Relaxed point defects in TeSO4 (Cc)

Each is one defect in a periodic cell, named by the atoms that it adds and removes. Nearby atoms may have rearranged, and its site needn't be the most stable one. Unless it was free, the lattice is the bulk crystal's, which may come from another functional.

Ag in place of one Te atom (AgO40S10Te9, charge -3), loosely relaxed in r2SCAN:
60
Lattice="-0.6797 -6.1572 7.5817 -0.6797 6.1572 7.5817 -10.0407 0 3.7437" pbc="T T T"
O -0.977 0.676 1.72
O -2.102 -0.735 3.355
Te -2.113 1.201 3.615
O -4.899 -1.585 4.413
S -6.497 -1.555 4.731
O -7.901 1.337 4.999
O -3.185 0.565 5.147
Te -3.328 -1.391 5.646
O -5.917 1.66 6.299
S -7.574 1.543 6.416
O -4.262 -3.109 6.731
O -7.923 2.991 6.783
O -9.178 -1.305 7.113
O -4.35 -0.601 7.053
O -1.561 -1.144 7.194
Te -4.405 1.379 7.519
O -3.283 4.689 8.176
O -7.135 -1.672 8.262
S -8.741 -1.595 8.505
S -4.886 4.647 8.528
S -1.129 -1.429 8.611
O -5.124 3.151 8.714
O -9.09 -3.059 8.8
O -10.349 0.975 8.849
O -5.462 0.623 8.916
O -1.547 -2.79 8.962
O -6.597 -5.035 9.142
O -2.66 1.079 9.086
Te -1.686 4.956 9.327
Te -5.549 -1.363 9.472
Te -9.747 4.72 9.575
O -4.427 -4.692 10.039
O -8.445 1.653 10.107
S -9.993 1.392 10.262
S -6.002 -4.639 10.45
S -2.264 1.497 10.482
O -10.559 2.802 10.477
O -6.239 -3.139 10.642
O -2.603 2.928 10.647
O -6.623 -0.593 10.828
O -3.869 -1.126 10.944
O -7.683 4.893 10.95
O -10.683 5.438 10.981
Ag -10.46 -4.383 11.148
Te -6.749 1.416 11.384
O -9.487 -1.66 11.991
O -1.866 -1.556 12.122
S -3.505 -1.482 12.387
O -3.884 -2.888 12.626
O -7.483 3.126 12.604
O -7.896 0.605 12.672
O -5.159 1.197 12.679
Te -7.989 -1.39 13.175
O -3.009 1.777 13.577
O -10.638 1.572 13.964
S -4.411 1.621 14.039
O -8.992 -0.665 14.608
O -6.111 -1.115 14.785
Te -9.14 1.3 15.183
O -10.144 0.557 16.597

Ag in place of one Te atom (AgO40S10Te9, charge -1), loosely relaxed in r2SCAN:
60
Lattice="-0.6797 -6.1572 7.5817 -0.6797 6.1572 7.5817 -10.0407 0 3.7437" pbc="T T T"
O -1.163 0.553 1.802
O -2.175 -0.812 3.501
Te -2.186 1.186 3.654
O -4.879 -1.609 4.43
S -6.51 -1.566 4.702
O -8.057 1.38 4.881
O -3.134 3.191 4.982
O -3.265 0.555 5.194
Te -3.368 -1.381 5.665
O -2.097 -4.289 6.134
O -6.098 1.551 6.242
S -7.739 1.563 6.341
O -8.009 3.02 6.701
O -4.124 -3.148 6.858
O -9.292 -1.234 7.114
O -4.424 -0.615 7.068
O -1.546 -1.015 7.222
Te -4.558 1.356 7.495
O -7.234 -1.622 8.254
O -3.42 4.574 8.295
S -8.835 -1.569 8.506
S -0.913 -1.51 8.468
S -5.009 4.619 8.524
O -9.169 -3.042 8.738
O -1.19 -2.965 8.688
O -5.367 3.15 8.653
O -5.56 0.611 8.926
O -2.708 1.129 9.013
O -6.593 -4.979 9.08
O -10.335 1.104 9.063
Te -5.623 -1.388 9.45
Te -9.676 4.793 9.478
Te -1.812 4.814 9.503
O -4.446 -4.726 10.081
O -8.288 1.642 10.178
S -6.069 -4.643 10.429
S -9.927 1.514 10.428
S -2.277 1.462 10.412
O -10.321 2.97 10.641
O -6.282 -3.147 10.651
O -2.604 2.902 10.669
O -3.847 -1.23 10.863
O -6.624 -0.598 10.857
O -7.638 4.91 10.912
O -10.594 5.553 10.905
Ag -10.635 -4.665 11.329
Te -6.723 1.413 11.344
O -9.414 -1.413 11.916
O -1.828 -1.599 12.066
S -3.47 -1.544 12.309
O -7.478 3.116 12.554
O -4.845 1.275 12.719
O -7.668 0.625 12.795
Te -7.821 -1.339 13.255
O -10.663 1.539 13.884
S -4.254 1.62 14.078
O -8.924 -0.624 14.602
O -6.113 -1.114 14.706
Te -9.146 1.368 15.121
O -10.142 0.598 16.517

Ag in place of one Te atom (AgO40S10Te9, charge -2, atomic moments summing to 0.9 μB), loosely relaxed in r2SCAN:
60
Lattice="-0.6797 -6.1572 7.5817 -0.6797 6.1572 7.5817 -10.0407 0 3.7437" pbc="T T T"
O -1.088 0.583 1.8
O -2.149 -0.787 3.464
Te -2.153 1.19 3.653
O -4.893 -1.586 4.43
S -6.506 -1.548 4.716
O -8.009 1.409 4.899
O -3.232 0.561 5.183
Te -3.347 -1.391 5.667
O -2.22 -4.321 6.065
S -7.69 1.575 6.343
O -6.034 1.592 6.258
O -7.982 3.023 6.735
O -4.209 -3.138 6.798
O -9.25 -1.28 7.127
O -4.391 -0.607 7.071
O -1.516 -1.078 7.18
Te -4.509 1.374 7.5
O -7.193 -1.64 8.264
O -3.362 4.611 8.277
S -8.795 -1.581 8.522
S -1.001 -1.483 8.522
S -4.967 4.627 8.538
O -5.281 3.145 8.694
O -9.128 -3.049 8.791
O -1.291 -2.927 8.756
O -5.522 0.616 8.92
O -10.315 1.049 8.959
O -2.677 1.107 9.031
O -6.586 -4.998 9.102
Te -5.591 -1.374 9.461
Te -9.702 4.755 9.515
Te -1.77 4.85 9.465
O -4.437 -4.717 10.074
O -8.337 1.649 10.145
S -6.039 -4.645 10.441
S -9.932 1.451 10.35
S -2.264 1.473 10.43
O -6.263 -3.148 10.647
O -10.397 2.891 10.565
O -2.611 2.91 10.65
O -3.851 -1.197 10.886
O -6.61 -0.59 10.853
O -7.656 4.912 10.925
O -10.631 5.499 10.924
Ag -10.64 -4.605 11.257
Te -6.733 1.428 11.359
O -9.429 -1.486 11.945
O -1.838 -1.591 12.072
S -3.474 -1.512 12.336
O -3.838 -2.925 12.595
O -7.479 3.132 12.574
O -7.755 0.636 12.749
O -4.989 1.254 12.692
Te -7.902 -1.348 13.203
O -10.651 1.57 13.921
S -4.347 1.61 14.061
O -8.948 -0.626 14.605
O -6.106 -1.117 14.754
Te -9.14 1.349 15.158
O -10.139 0.58 16.551
